Relaxed structures: R-3m Bi(01-12) on P4/nmm PrOBr(001)

4 cells of Bi(01-12) on 5 of PrOBr(001), with [01-1-1] along [120]; the film is strained by +1.4% and −4.3% in the plane and +1.2% along its normal. The learned potential PET-MAD placed the film on the substrate, for up to three pairs of terminations. DFT then relaxed up to 6 Å on each side of the interface, with the rest of the substrate held and the rest of the film rigid, and the same atoms of each slab alone.

The interface (Bi32Br30O30Pr30), relaxed in r2SCAN+rVV10:
122
Lattice="4.1023 8.2046 0 -8.2046 4.1023 0 0 0 48" pbc="T T F"
Br -6.153 4.104 7.208
Br -2.051 4.104 7.208
Br 2.051 4.104 7.208
Br -2.051 8.207 7.208
Br 2.051 8.207 7.208
Pr -4.098 2.05 8.812
Pr 0.004 2.05 8.812
Pr -4.098 6.153 8.812
Pr 0.004 6.153 8.812
Pr -4.098 10.255 8.812
O -2.046 2.052 10.025
O -8.198 4.104 10.027
O -4.095 4.104 10.027
O 0.007 4.104 10.027
O -6.149 6.154 10.025
O -2.046 6.154 10.025
O 2.056 6.154 10.025
O -4.095 8.206 10.027
O 0.007 8.206 10.027
O -2.046 10.256 10.025
Pr -6.154 4.105 11.245
Pr -2.051 4.105 11.245
Pr 2.051 4.105 11.245
Pr -2.051 8.207 11.245
Pr 2.051 8.207 11.245
Br -4.102 2.051 12.753
Br 0 2.051 12.753
Br -4.102 6.153 12.753
Br 0 6.153 12.753
Br -4.102 10.256 12.753
Br -6.153 4.102 14.766
Br -2.051 4.102 14.766
Br 2.051 4.102 14.766
Br -2.051 8.205 14.766
Br 2.051 8.205 14.766
Pr -4.102 2.051 16.258
Pr 0 2.051 16.258
Pr -4.102 6.153 16.258
Pr 0 6.153 16.258
Pr -4.102 10.256 16.258
O 0 0 17.443
O -2.051 2.051 17.443
O -4.102 4.102 17.443
O 0 4.102 17.443
O -6.153 6.153 17.443
O -2.051 6.153 17.443
O 2.051 6.153 17.443
O -4.102 8.205 17.443
O 0 8.205 17.443
O -2.051 10.256 17.443
Pr -6.153 4.102 18.629
Pr -2.051 4.102 18.629
Pr 2.051 4.102 18.629
Pr -2.051 8.205 18.629
Pr 2.051 8.205 18.629
Br -4.102 2.051 20.12
Br 0 2.051 20.12
Br -4.102 6.153 20.12
Br 0 6.153 20.12
Br -4.102 10.256 20.12
Br -6.153 4.102 22.133
Br -2.051 4.102 22.133
Br 2.051 4.102 22.133
Br -2.051 8.205 22.133
Br 2.051 8.205 22.133
Pr -4.102 2.051 23.625
Pr 0 2.052 23.624
Pr -4.1 6.154 23.632
Pr -0.001 6.152 23.626
Pr -4.1 10.255 23.625
O 0.001 0.003 24.805
O -2.055 2.052 24.808
O -4.102 4.103 24.818
O -0.001 4.102 24.808
O -6.153 6.155 24.815
O -2.049 6.152 24.822
O 2.053 6.152 24.808
O -4.099 8.205 24.817
O -0.001 8.201 24.811
O -2.048 10.255 24.807
Pr -6.155 4.101 25.995
Pr -2.05 4.099 26.004
Pr 2.05 4.105 25.997
Pr -2.046 8.207 26.005
Pr 2.051 8.205 25.994
Br -0.043 2.065 27.558
Br 0.043 6.115 27.582
Br -4.107 6.167 27.599
Br -0.022 10.224 27.578
Br -4.069 10.296 27.553
Bi -3.03 3.402 30.945
Bi -1.007 7.496 30.935
Bi -7.121 5.436 30.988
Bi -5.104 9.523 30.989
Bi -0.094 4.144 31.335
Bi 1.942 8.241 31.291
Bi -2.16 10.291 31.331
Bi -4.19 6.194 31.383
Bi -3.155 3.165 34.018
Bi -7.252 5.212 34.039
Bi -1.106 7.266 34.016
Bi -5.209 9.312 34.044
Bi 0.036 4.431 34.383
Bi -4.054 6.482 34.416
Bi 2.09 8.531 34.354
Bi -2.005 10.579 34.379
Bi -3.068 3.332 37.547
Bi -7.17 5.383 37.547
Bi -1.017 7.434 37.547
Bi -5.119 9.486 37.547
Bi -0.105 4.131 37.684
Bi -4.208 6.182 37.684
Bi 1.946 8.233 37.684
Bi -2.157 10.284 37.684
Bi -3.176 3.153 40.587
Bi -7.278 5.204 40.587
Bi -1.125 7.255 40.587
Bi -5.227 9.306 40.587
Bi 0.036 4.449 40.806
Bi -4.066 6.5 40.806
Bi 2.087 8.552 40.806
Bi -2.015 10.603 40.806

The strained slab of R-3m Bi(01-12) alone (Bi32), relaxed in r2SCAN+rVV10:
32
Lattice="4.1023 8.2046 0 -8.2046 4.1023 0 0 0 23.04" pbc="T T F"
Bi -3.027 3.408 6.577
Bi -7.129 5.459 6.577
Bi -0.976 7.51 6.577
Bi -5.078 9.561 6.577
Bi -0.088 4.156 6.981
Bi -4.19 6.207 6.981
Bi 1.963 8.258 6.981
Bi -2.139 10.309 6.981
Bi -3.14 3.175 9.646
Bi -7.243 5.226 9.646
Bi -1.089 7.277 9.646
Bi -5.192 9.328 9.646
Bi 0.056 4.442 10.025
Bi -4.046 6.493 10.025
Bi 2.107 8.544 10.025
Bi -1.995 10.595 10.025
Bi -3.036 3.357 13.184
Bi -7.138 5.408 13.184
Bi -0.985 7.459 13.184
Bi -5.087 9.51 13.184
Bi -0.073 4.155 13.32
Bi -4.176 6.207 13.32
Bi 1.978 8.258 13.32
Bi -2.125 10.309 13.32
Bi -3.144 3.177 16.224
Bi -7.246 5.228 16.224
Bi -1.093 7.28 16.224
Bi -5.195 9.331 16.224
Bi 0.068 4.474 16.442
Bi -4.034 6.525 16.442
Bi 2.119 8.576 16.442
Bi -1.983 10.627 16.442
